Relaxed structures from a DFT study of these cases:
- (benzene)(1,3-cyclohexadiene)ruthenium adsorbed on a full inhibitor layer of butanethiol (bound by BuSH → C4H9S* + ½ H2; 5.7 per nm²) on bare Ru(0001)
- the reaction [C4H9S]* + Ru(C6H6)(chd) → [C4H9S]Ru(C6H6)* + chd (Ru(C6H6)(chd) = (benzene)(1,3-cyclohexadiene)ruthenium) at a full inhibitor layer of butanethiol (bound by BuSH → C4H9S* + ½ H2; 5.7 per nm²) on bare Ru(0001)
- the reaction Ru(C6H6)(chd) → C12H13Ru* + H* (by C-H scission; Ru(C6H6)(chd) = (benzene)(1,3-cyclohexadiene)ruthenium) at a full inhibitor layer of butanethiol (bound by BuSH → C4H9S* + ½ H2; 5.7 per nm²) on bare Ru(0001)
- the reaction Ru(C6H6)(chd) → Ru(chd)* + C6H6* (Ru(C6H6)(chd) = (benzene)(1,3-cyclohexadiene)ruthenium) at a full inhibitor layer of butanethiol (bound by BuSH → C4H9S* + ½ H2; 5.7 per nm²) on bare Ru(0001)
- (benzene)(1,3-cyclohexadiene)ruthenium adsorbed on a full inhibitor layer of butanethiol (bound by BuSH → C4H9S* + ½ H2; 5.7 per nm²), less one molecule per cell, on bare Ru(0001)
- the reaction Ru(C6H6)(chd) → C12H13Ru* + H* (by C-H scission; Ru(C6H6)(chd) = (benzene)(1,3-cyclohexadiene)ruthenium) at a full inhibitor layer of butanethiol (bound by BuSH → C4H9S* + ½ H2; 5.7 per nm²), less one molecule per cell, on bare Ru(0001)
- the reaction Ru(C6H6)(chd) → Ru(chd)* + C6H6* (Ru(C6H6)(chd) = (benzene)(1,3-cyclohexadiene)ruthenium) at a full inhibitor layer of butanethiol (bound by BuSH → C4H9S* + ½ H2; 5.7 per nm²), less one molecule per cell, on bare Ru(0001)
- the reaction [C4H9S]* + Ru(C6H6)(chd) → [C4H9S]Ru(C6H6)* + chd (Ru(C6H6)(chd) = (benzene)(1,3-cyclohexadiene)ruthenium) at a full inhibitor layer of butanethiol (bound by BuSH → C4H9S* + ½ H2; 5.7 per nm²), less one molecule per cell, on bare Ru(0001)

They can include metastable forms and reference structures, such as a clean host or a free molecule. Learned potentials proposed many of the starting structures, and made any amorphous part.

A slab (C48H95Ru101S9), relaxed in r2SCAN+rVV10 with the first 50 atoms held:
253
Lattice="13.485 0 0 -6.7425 11.6784 0 0 0 32.5" pbc="T T F"
Ru 0 1.557 6
Ru 2.697 1.557 6
Ru 5.394 1.557 6
Ru 8.091 1.557 6
Ru 10.788 1.557 6
Ru -1.349 3.893 6
Ru 1.348 3.893 6
Ru 4.045 3.893 6
Ru 6.742 3.893 6
Ru 9.439 3.893 6
Ru -2.697 6.229 6
Ru 0 6.229 6
Ru 2.697 6.229 6
Ru 5.394 6.229 6
Ru 8.091 6.229 6
Ru -4.046 8.564 6
Ru -1.349 8.564 6
Ru 1.348 8.564 6
Ru 4.045 8.564 6
Ru 6.742 8.564 6
Ru -5.394 10.9 6
Ru -2.697 10.9 6
Ru 0 10.9 6
Ru 2.697 10.9 6
Ru 5.394 10.9 6
Ru 1.348 0.779 8.126
Ru 4.045 0.779 8.126
Ru 6.742 0.779 8.126
Ru 9.439 0.779 8.126
Ru 12.136 0.779 8.126
Ru 0 3.114 8.126
Ru 2.697 3.114 8.126
Ru 5.394 3.114 8.126
Ru 8.091 3.114 8.126
Ru 10.788 3.114 8.126
Ru -1.349 5.45 8.126
Ru 1.348 5.45 8.126
Ru 4.045 5.45 8.126
Ru 6.742 5.45 8.126
Ru 9.439 5.45 8.126
Ru -2.697 7.786 8.126
Ru 0 7.786 8.126
Ru 2.697 7.786 8.126
Ru 5.394 7.786 8.126
Ru 8.091 7.786 8.126
Ru -4.046 10.121 8.126
Ru -1.349 10.121 8.126
Ru 1.348 10.121 8.126
Ru 4.045 10.121 8.126
Ru 6.742 10.121 8.126
Ru 5.388 1.556 10.237
Ru 8.087 1.551 10.24
Ru 10.783 1.559 10.239
Ru -1.358 3.894 10.248
Ru 6.734 3.9 10.245
Ru -2.701 6.235 10.232
Ru -0.008 6.223 10.232
Ru 8.089 6.23 10.243
Ru -4.05 8.57 10.239
Ru -1.347 8.557 10.244
Ru 1.354 8.555 10.248
Ru 4.052 8.565 10.236
Ru -2.708 10.903 10.238
Ru 0.004 10.905 10.245
Ru 2.702 10.9 10.232
Ru 0.01 1.555 10.259
Ru 2.69 1.568 10.251
Ru 1.357 3.883 10.25
Ru 4.04 3.893 10.255
Ru 9.445 3.895 10.251
Ru 2.698 6.231 10.258
Ru 5.4 6.241 10.254
Ru 6.736 8.571 10.269
Ru -5.392 10.904 10.265
Ru 5.398 10.9 10.257
Ru 1.353 0.784 12.344
Ru 4.055 0.775 12.293
Ru 6.77 0.774 12.315
Ru 9.433 0.769 12.292
Ru 12.126 0.782 12.314
Ru -0.007 3.137 12.318
Ru 5.396 3.095 12.311
Ru 10.775 3.114 12.319
Ru 8.071 3.15 12.294
Ru -1.337 5.439 12.303
Ru 4.047 5.423 12.315
Ru 9.412 5.437 12.323
Ru 1.333 5.479 12.295
Ru 6.756 5.464 12.285
Ru -2.68 7.747 12.31
Ru 0.007 7.795 12.319
Ru 2.704 7.772 12.324
Ru 8.089 7.778 12.318
Ru -4.019 10.121 12.327
Ru -1.338 10.117 12.299
Ru 1.345 10.132 12.311
Ru 4.045 10.115 12.315
Ru 2.686 3.146 12.354
Ru 5.427 7.771 12.352
Ru 6.748 10.175 12.35
S -4.028 8.494 14.025
S 4.021 8.572 14.028
S 0.013 9.324 14.039
S 5.365 1.502 14.053
S 10.65 1.568 14.069
S -0.164 4.613 14.121
S 3.589 4.294 14.295
S 8.479 4.409 14.253
S -5.874 11.321 14.32
H 6.197 4.628 15.097
H 7.039 6.187 15.122
H 2.062 5.994 15.207
H -0.074 1.652 15.281
H -2.218 4.253 15.286
C 7.142 5.12 15.343
H 8.65 1.369 15.366
H 3.496 1.708 15.486
C -0.05 0.612 15.611
C 9.701 1.249 15.64
C -1.213 4.494 15.633
C 2.838 5.343 15.616
H 12.408 0.243 15.652
C 4.482 1.268 15.658
H 4.359 0.186 15.76
H 9.893 0.191 15.844
C -4.563 8.22 15.765
H 7.851 8.435 15.751
C 3.794 8.854 15.84
H 3.689 5.961 15.925
H -1.62 6.579 15.859
H 9.072 7.15 15.934
C 0.115 9.119 15.859
H 3.141 9.727 15.903
H 0.941 8.426 16.033
H 5.683 9.838 15.987
H -0.816 8.625 16.145
H -0.427 11.16 16.114
H -0.818 3.65 16.206
H 3.258 7.985 16.227
H 1.275 10.857 16.348
C -1.17 5.77 16.446
H 1.383 4.051 16.53
H 5.708 8.159 16.482
C 5.12 9.081 16.54
H -3.978 10.125 16.55
H 9.832 3.164 16.575
H -0.127 6.054 16.624
C 0.279 10.455 16.557
H 5.209 2.986 16.704
C 5.19 1.898 16.838
C 10.101 2.129 16.801
C 2.348 4.506 16.783
C 7.549 4.873 16.787
H -2.779 8.86 16.789
C -3.855 9.067 16.801
C 0.656 0.445 16.946
H 1.687 0.807 16.861
H 6.236 1.571 16.874
H 11.185 2.106 16.93
H 8.585 5.202 16.931
H 3.041 3.674 16.951
H 7.544 3.795 16.988
H -6.016 11.056 17.189
H -2.971 5.574 17.612
H 6.674 6.664 17.561
H 5.623 5.266 17.674
C -1.89 5.604 17.784
C 6.664 5.594 17.793
H -0.096 2.244 17.86
H 1.651 6.227 17.88
H 8.34 1.714 17.971
C 4.941 9.502 18.001
H 4.257 10.36 18.039
H 12.392 0.827 18.129
C -0.054 1.172 18.084
C 4.49 1.536 18.145
C 9.429 1.699 18.102
H 3.429 1.797 18.063
C 2.242 5.322 18.068
H 7.966 8.923 18.149
C 0.052 10.368 18.064
H -1.632 4.63 18.216
C -4.432 8.778 18.187
H -0.968 10.013 18.249
H 4.523 0.449 18.276
H 9.69 0.654 18.318
H 3.244 5.672 18.342
H -4.28 7.719 18.425
H -1.719 7.691 18.354
H 1.023 8.451 18.382
H 5.897 9.869 18.391
H 3.482 7.981 18.54
H 0.104 11.378 18.487
H 2.068 9.846 18.645
C -1.546 6.701 18.782
C 1.051 9.469 18.775
H 5.145 7.562 18.935
C 4.428 8.385 18.901
H 0.621 4.216 18.995
H 9.554 3.631 19.065
H -0.493 6.647 19.068
H -3.966 10.706 19.056
C 1.639 4.542 19.227
C 7.127 5.384 19.229
C 9.823 2.593 19.271
H 4.997 3.315 19.269
C -3.843 9.647 19.289
C 0.609 0.954 19.436
H 1.651 1.283 19.423
C 5.091 2.23 19.357
H 10.903 2.561 19.44
H 2.229 3.647 19.441
H 8.138 5.776 19.369
H -2.775 9.457 19.418
H 6.157 2 19.454
H 7.15 4.323 19.484
H -2.144 6.624 19.693
H -6.137 11.571 19.698
H 0.855 9.411 19.847
H 6.474 5.886 19.946
H 4.268 8.736 19.922
H 11.441 0.223 20.107
H 1.598 5.14 20.139
H 0.098 1.502 20.232
H 9.335 2.296 20.202
H -4.329 9.455 20.248
H 4.599 1.925 20.283
H 2.241 11.667 20.553
C 4.35 11.314 20.947
C 2.961 11.199 21.213
H 6.341 10.896 21.679
C 5.282 10.735 21.838
H 10.465 3.082 22.304
C 2.512 10.42 22.311
H 1.453 10.325 22.516
H -0.713 2.202 22.798
Ru 10.665 0.335 23.026
C 4.849 10.001 22.971
C 10.675 2.46 23.167
C 3.455 9.856 23.198
C 11.98 1.977 23.51
H 5.566 9.576 23.659
H 8.589 2.133 23.772
C 9.634 1.935 23.983
H 3.11 9.34 24.086
C 10.089 1.024 24.991
H -0.164 1.331 25.044
C -1.067 1.94 24.96
H -0.788 2.95 25.29
H 9.315 0.461 25.508
C 11.298 1.367 25.838
H 11.638 0.465 26.352
H 11.014 2.079 26.625

A slab (C48H95Ru101S9), relaxed in r2SCAN+rVV10 with the first 50 atoms held:
253
Lattice="13.485 0 0 -6.7425 11.6784 0 0 0 32.5" pbc="T T F"
Ru 0 1.557 6
Ru 2.697 1.557 6
Ru 5.394 1.557 6
Ru 8.091 1.557 6
Ru 10.788 1.557 6
Ru -1.349 3.893 6
Ru 1.348 3.893 6
Ru 4.045 3.893 6
Ru 6.742 3.893 6
Ru 9.439 3.893 6
Ru -2.697 6.229 6
Ru 0 6.229 6
Ru 2.697 6.229 6
Ru 5.394 6.229 6
Ru 8.091 6.229 6
Ru -4.046 8.564 6
Ru -1.349 8.564 6
Ru 1.348 8.564 6
Ru 4.045 8.564 6
Ru 6.742 8.564 6
Ru -5.394 10.9 6
Ru -2.697 10.9 6
Ru 0 10.9 6
Ru 2.697 10.9 6
Ru 5.394 10.9 6
Ru 1.348 0.779 8.126
Ru 4.045 0.779 8.126
Ru 6.742 0.779 8.126
Ru 9.439 0.779 8.126
Ru 12.136 0.779 8.126
Ru 0 3.114 8.126
Ru 2.697 3.114 8.126
Ru 5.394 3.114 8.126
Ru 8.091 3.114 8.126
Ru 10.788 3.114 8.126
Ru -1.349 5.45 8.126
Ru 1.348 5.45 8.126
Ru 4.045 5.45 8.126
Ru 6.742 5.45 8.126
Ru 9.439 5.45 8.126
Ru -2.697 7.786 8.126
Ru 0 7.786 8.126
Ru 2.697 7.786 8.126
Ru 5.394 7.786 8.126
Ru 8.091 7.786 8.126
Ru -4.046 10.121 8.126
Ru -1.349 10.121 8.126
Ru 1.348 10.121 8.126
Ru 4.045 10.121 8.126
Ru 6.742 10.121 8.126
Ru 8.097 1.548 10.24
Ru 2.69 1.571 10.25
Ru 5.391 1.555 10.235
Ru 10.786 1.555 10.235
Ru -1.356 3.891 10.243
Ru 6.729 3.903 10.247
Ru 9.452 3.892 10.248
Ru -2.702 6.232 10.227
Ru -0.002 6.222 10.232
Ru 5.393 6.238 10.248
Ru 8.083 6.229 10.243
Ru -4.051 8.57 10.235
Ru -1.346 8.555 10.242
Ru 1.354 8.554 10.248
Ru 4.054 8.564 10.239
Ru -2.707 10.904 10.242
Ru 0.007 10.902 10.24
Ru 2.705 10.898 10.235
Ru 0.012 1.559 10.267
Ru 1.36 3.887 10.264
Ru 4.039 3.896 10.264
Ru 2.695 6.225 10.26
Ru 6.736 8.568 10.269
Ru -5.394 10.908 10.259
Ru 5.397 10.898 10.26
Ru 1.359 0.782 12.338
Ru 4.048 0.773 12.297
Ru 6.781 0.763 12.301
Ru 9.429 0.76 12.299
Ru 12.128 0.778 12.313
Ru -0.014 3.131 12.322
Ru 5.4 3.091 12.311
Ru 8.068 3.125 12.286
Ru 10.785 3.121 12.313
Ru -1.341 5.43 12.272
Ru 4.043 5.421 12.332
Ru 6.784 5.439 12.311
Ru 9.427 5.449 12.309
Ru 1.301 5.485 12.328
Ru -2.677 7.752 12.299
Ru 0.004 7.811 12.316
Ru 2.695 7.763 12.324
Ru 5.425 7.766 12.344
Ru 8.086 7.782 12.319
Ru -4.023 10.117 12.32
Ru -1.35 10.116 12.292
Ru 1.343 10.121 12.31
Ru 4.047 10.102 12.324
Ru 6.747 10.175 12.35
Ru 2.695 3.142 12.371
S 5.416 1.461 14.011
S 10.678 1.567 14.032
S -4.015 8.504 14.007
S 4.033 8.536 14.024
S 8.167 4.643 14.136
S -0.115 4.731 14.147
S 0.034 9.337 14.063
S 3.633 4.236 14.315
S -5.83 11.31 14.305
H -0.143 1.652 15.137
H -1.508 6.473 15.062
H 7.166 6.44 15.348
H -2.182 4.87 15.373
C -1.272 5.471 15.432
H 2.35 6.012 15.385
H 6.247 4.942 15.546
C 0.082 0.683 15.585
H 8.906 1.394 15.608
C 7.251 5.374 15.577
C 9.991 1.33 15.73
C 2.68 5.017 15.695
H 1.3 8.192 15.702
H 5.893 9.747 15.653
C 4.93 1.264 15.765
H 3.944 1.736 15.815
H 1.794 4.395 15.837
C -4.333 8.412 15.813
C 0.395 8.8 15.781
H 4.813 0.187 15.911
H 12.628 0.204 15.876
H 8.093 8.66 15.916
C 4.013 8.763 15.86
H 10.254 0.302 16.001
H 3.318 9.59 16.034
H -4.18 7.362 16.075
H -0.43 8.147 16.07
H 3.596 7.848 16.289
H -3.643 10.366 16.337
H 1.977 1.242 16.406
H 5.992 8.149 16.358
C 5.407 9.074 16.366
H 1.337 10.632 16.398
H 5.981 2.961 16.525
H 10.118 3.325 16.483
H -2.417 9.116 16.499
H 6.891 1.459 16.638
H 11.608 2.412 16.637
C 10.521 2.337 16.727
C -3.48 9.333 16.658
C 1.029 0.825 16.764
C 5.891 1.894 16.751
H 9.026 5.389 16.786
C -0.669 5.497 16.819
H 4.384 5.702 16.828
H 0.295 6.012 16.796
C 0.558 9.948 16.756
H -0.368 10.532 16.799
C 7.968 5.12 16.89
C 3.522 5.036 16.96
H 3.936 4.034 17.13
H 7.947 4.05 17.13
H -0.468 4.475 17.157
H -5.479 11.515 17.18
H 0.232 2.698 17.412
H -1.75 7.222 17.513
H -2.564 5.706 17.819
C -1.58 6.187 17.83
H 7.376 6.987 17.761
C 5.423 9.687 17.766
H 4.807 10.597 17.766
C 0.458 1.722 17.853
C 7.347 5.924 18.028
H 6.445 10.016 17.987
H 6.286 5.662 18.107
H 2.38 6.493 18.069
H 1.809 8.807 18.075
C -3.841 9.167 18.134
C 0.905 9.423 18.146
H -0.5 1.314 18.192
C 5.388 1.696 18.178
H 9.053 1.854 18.216
H 4.34 2.013 18.227
C 10.142 1.952 18.153
H 1.811 4.849 18.248
C 2.721 5.457 18.191
H -4.912 9.368 18.263
H 5.383 0.627 18.405
H 10.548 0.956 18.371
H -3.698 8.121 18.426
H 0.109 8.749 18.481
H 2.336 2.362 18.712
H 3.905 8.457 18.732
H 5.542 7.816 18.836
H -3.211 11.124 18.804
C 4.955 8.736 18.858
H 1.902 11.211 18.852
C 1.393 1.914 19.036
H 6.163 3.525 19.028
H 10.237 3.939 19.005
H -1.968 9.881 18.957
C -3.04 10.075 19.053
H 7.238 2.14 19.226
C 6.191 2.452 19.224
C 10.636 2.941 19.196
H 11.726 3.009 19.179
C -1.01 6.167 19.241
C 1.115 10.524 19.173
H 9.069 6.063 19.343
H -0.019 6.628 19.27
H 0.207 11.114 19.315
C 8.029 5.724 19.373
H 1.63 0.96 19.517
C 3.501 5.315 19.491
H 4.422 5.902 19.471
H -0.904 5.142 19.606
H 3.78 4.272 19.663
H 8.034 4.672 19.666
H 0.957 2.575 19.789
H -1.651 6.706 19.943
H 5.068 9.173 19.852
H 6.011 11.669 19.951
H -3.314 9.928 20.101
H 1.398 10.113 20.145
H 5.795 2.286 20.229
H 10.34 2.646 20.206
H 7.524 6.287 20.16
H 2.915 5.65 20.349
H 3.686 10.853 20.329
C 12.235 0.229 20.87
H 7.402 8.653 20.953
C 4.179 11.45 21.084
H 5.473 7.412 21.278
H 0.438 1.265 21.766
C 12.894 0.961 21.9
C 7.273 8.394 22.01
C 5.924 7.701 22.23
C 10.265 0.029 22.317
H 8.107 7.726 22.266
H 2.533 11.305 22.492
H -5.235 10.251 22.68
Ru 5.469 10.729 22.749
H 6.056 6.771 22.799
C 7.345 9.665 22.829
H 3.934 8.348 22.948
C 4.986 8.626 22.986
C 12.224 1.269 23.106
C 10.914 0.783 23.325
H -0.749 1.828 23.88
C 6.756 9.746 24.133
C 5.444 9.197 24.218
H 10.413 0.973 24.266
H 7.201 10.29 24.959
H 4.843 9.29 25.115

A slab (C36H81Ru100S9), relaxed in r2SCAN+rVV10 with the first 50 atoms held:
226
Lattice="13.485 0 0 -6.7425 11.6784 0 0 0 27.5" pbc="T T F"
Ru 0 1.557 6
Ru 2.697 1.557 6
Ru 5.394 1.557 6
Ru 8.091 1.557 6
Ru 10.788 1.557 6
Ru -1.349 3.893 6
Ru 1.348 3.893 6
Ru 4.045 3.893 6
Ru 6.742 3.893 6
Ru 9.439 3.893 6
Ru -2.697 6.229 6
Ru 0 6.229 6
Ru 2.697 6.229 6
Ru 5.394 6.229 6
Ru 8.091 6.229 6
Ru -4.046 8.564 6
Ru -1.349 8.564 6
Ru 1.348 8.564 6
Ru 4.045 8.564 6
Ru 6.742 8.564 6
Ru -5.394 10.9 6
Ru -2.697 10.9 6
Ru 0 10.9 6
Ru 2.697 10.9 6
Ru 5.394 10.9 6
Ru 1.348 0.779 8.126
Ru 4.045 0.779 8.126
Ru 6.742 0.779 8.126
Ru 9.439 0.779 8.126
Ru 12.136 0.779 8.126
Ru 0 3.114 8.126
Ru 2.697 3.114 8.126
Ru 5.394 3.114 8.126
Ru 8.091 3.114 8.126
Ru 10.788 3.114 8.126
Ru -1.349 5.45 8.126
Ru 1.348 5.45 8.126
Ru 4.045 5.45 8.126
Ru 6.742 5.45 8.126
Ru 9.439 5.45 8.126
Ru -2.697 7.786 8.126
Ru 0 7.786 8.126
Ru 2.697 7.786 8.126
Ru 5.394 7.786 8.126
Ru 8.091 7.786 8.126
Ru -4.046 10.121 8.126
Ru -1.349 10.121 8.126
Ru 1.348 10.121 8.126
Ru 4.045 10.121 8.126
Ru 6.742 10.121 8.126
Ru 8.097 1.549 10.24
Ru 5.391 1.555 10.234
Ru 10.786 1.556 10.236
Ru -1.356 3.891 10.242
Ru 6.73 3.903 10.247
Ru 9.451 3.892 10.248
Ru -2.702 6.232 10.226
Ru -0.002 6.223 10.231
Ru 5.393 6.237 10.248
Ru 8.083 6.229 10.243
Ru -4.051 8.57 10.234
Ru -1.346 8.555 10.242
Ru 1.354 8.554 10.248
Ru 4.053 8.564 10.239
Ru -2.707 10.904 10.241
Ru 0.007 10.901 10.24
Ru 2.705 10.898 10.236
Ru 0.012 1.558 10.267
Ru 2.69 1.57 10.25
Ru 1.36 3.887 10.264
Ru 4.039 3.896 10.264
Ru 2.696 6.225 10.261
Ru 6.736 8.568 10.269
Ru -5.395 10.909 10.26
Ru 5.397 10.898 10.261
Ru 1.357 0.783 12.341
Ru 4.047 0.772 12.297
Ru 6.782 0.762 12.3
Ru 9.429 0.76 12.298
Ru 12.129 0.779 12.314
Ru -0.015 3.131 12.322
Ru 5.4 3.09 12.31
Ru 8.067 3.125 12.286
Ru 10.785 3.122 12.313
Ru -1.34 5.432 12.272
Ru 4.043 5.42 12.334
Ru 6.783 5.439 12.311
Ru 9.427 5.449 12.309
Ru 1.302 5.486 12.327
Ru -2.677 7.751 12.299
Ru 0.004 7.811 12.316
Ru 2.696 7.763 12.326
Ru 5.426 7.765 12.343
Ru 8.085 7.782 12.318
Ru -4.023 10.119 12.319
Ru -1.35 10.115 12.293
Ru 1.344 10.121 12.31
Ru 4.047 10.104 12.325
Ru 2.695 3.141 12.37
Ru 6.748 10.176 12.35
S 5.419 1.456 14.009
S 10.677 1.57 14.031
S -4.019 8.506 14.003
S 4.039 8.534 14.023
S 8.174 4.644 14.142
S -0.114 4.725 14.142
S 0.034 9.337 14.065
S 3.635 4.224 14.314
S -5.845 11.324 14.313
H -1.516 6.448 15.072
H -0.162 1.654 15.181
H 7.175 6.462 15.326
H -2.18 4.839 15.371
C -1.273 5.445 15.433
H 2.336 5.979 15.402
H 6.243 4.975 15.536
C 0.057 0.674 15.608
H 8.896 1.406 15.596
C 7.25 5.399 15.568
C 9.979 1.333 15.724
C 2.672 4.982 15.699
H 1.271 8.152 15.698
H 5.884 9.711 15.706
C 4.959 1.23 15.766
H 3.948 1.642 15.828
H 1.789 4.352 15.829
C -4.325 8.428 15.809
C 0.388 8.791 15.783
H 4.908 0.147 15.911
H 12.599 0.188 15.874
C 3.999 8.723 15.862
H 8.102 8.679 15.919
H 10.232 0.301 15.991
H 3.296 9.541 16.042
H -4.171 7.38 16.08
H -0.457 8.167 16.08
H 3.58 7.797 16.264
H -3.622 10.385 16.298
H 5.969 8.114 16.418
C 5.381 9.037 16.406
H 1.405 10.586 16.387
H 1.918 1.264 16.486
H 5.945 2.978 16.499
H 10.111 3.322 16.493
H -2.402 9.133 16.47
H 6.91 1.513 16.634
H 11.599 2.403 16.641
C -3.462 9.356 16.634
C 5.894 1.911 16.742
C 10.512 2.331 16.729
C 0.988 0.778 16.806
H 9.022 5.402 16.781
C -0.668 5.465 16.819
H 0.291 5.991 16.797
C 0.6 9.936 16.752
H -0.3 10.56 16.793
C 7.959 5.154 16.888
H 4.355 5.677 16.859
C 3.506 4.99 16.97
H 3.941 3.994 17.118
H 7.919 4.088 17.144
H -0.454 4.443 17.15
H -5.475 11.451 17.145
H -1.779 7.173 17.503
H 0.121 2.559 17.624
H 7.405 7.046 17.731
H -2.56 5.642 17.825
C -1.587 6.144 17.829
C 5.343 9.663 17.8
H 4.706 10.556 17.765
C 0.38 1.552 17.968
C 7.355 5.989 18.014
H 6.29 5.75 18.104
H 2.317 6.39 18.1
H 1.775 8.717 18.071
C -3.809 9.218 18.116
C 0.928 9.408 18.145
H 6.347 10.02 18.054
C 5.403 1.719 18.174
H 9.043 1.828 18.21
C 10.131 1.934 18.151
H 4.345 2.004 18.224
H 1.798 4.726 18.246
C 2.689 5.363 18.204
H -4.879 9.421 18.25
H -0.563 1.078 18.264
H 5.434 0.654 18.419
H 10.542 0.94 18.363
H -3.66 8.179 18.427
H 0.084 8.81 18.506
H 3.866 8.312 18.661
H -3.173 11.191 18.722
H 2.114 11.092 18.809
H 2.24 2.153 18.902
C 4.854 8.719 18.89
H -1.928 9.954 18.901
H 6.14 3.582 18.987
H 10.196 3.912 19.03
H 5.537 7.874 19.002
C -2.999 10.15 19.002
C 1.253 10.509 19.144
C 1.305 1.654 19.172
H 7.242 2.222 19.211
C 6.189 2.513 19.204
C 10.617 2.92 19.201
H 11.705 3.013 19.169
C -1.013 6.15 19.239
H 9.098 6.085 19.302
H -0.041 6.646 19.263
H 0.415 11.2 19.26
C 8.045 5.797 19.358
C 3.468 5.219 19.504
H 4.371 5.834 19.498
H 1.559 0.665 19.562
H -0.87 5.131 19.608
H 3.777 4.182 19.657
H 8.005 4.756 19.683
H -1.673 6.668 19.94
H 4.784 9.221 19.857
H 0.85 2.226 19.984
H 7.577 6.408 20.134
H -3.262 10.038 20.056
H 1.487 10.101 20.129
H 5.797 2.358 20.212
H 10.335 2.608 20.209
H 2.868 5.519 20.366
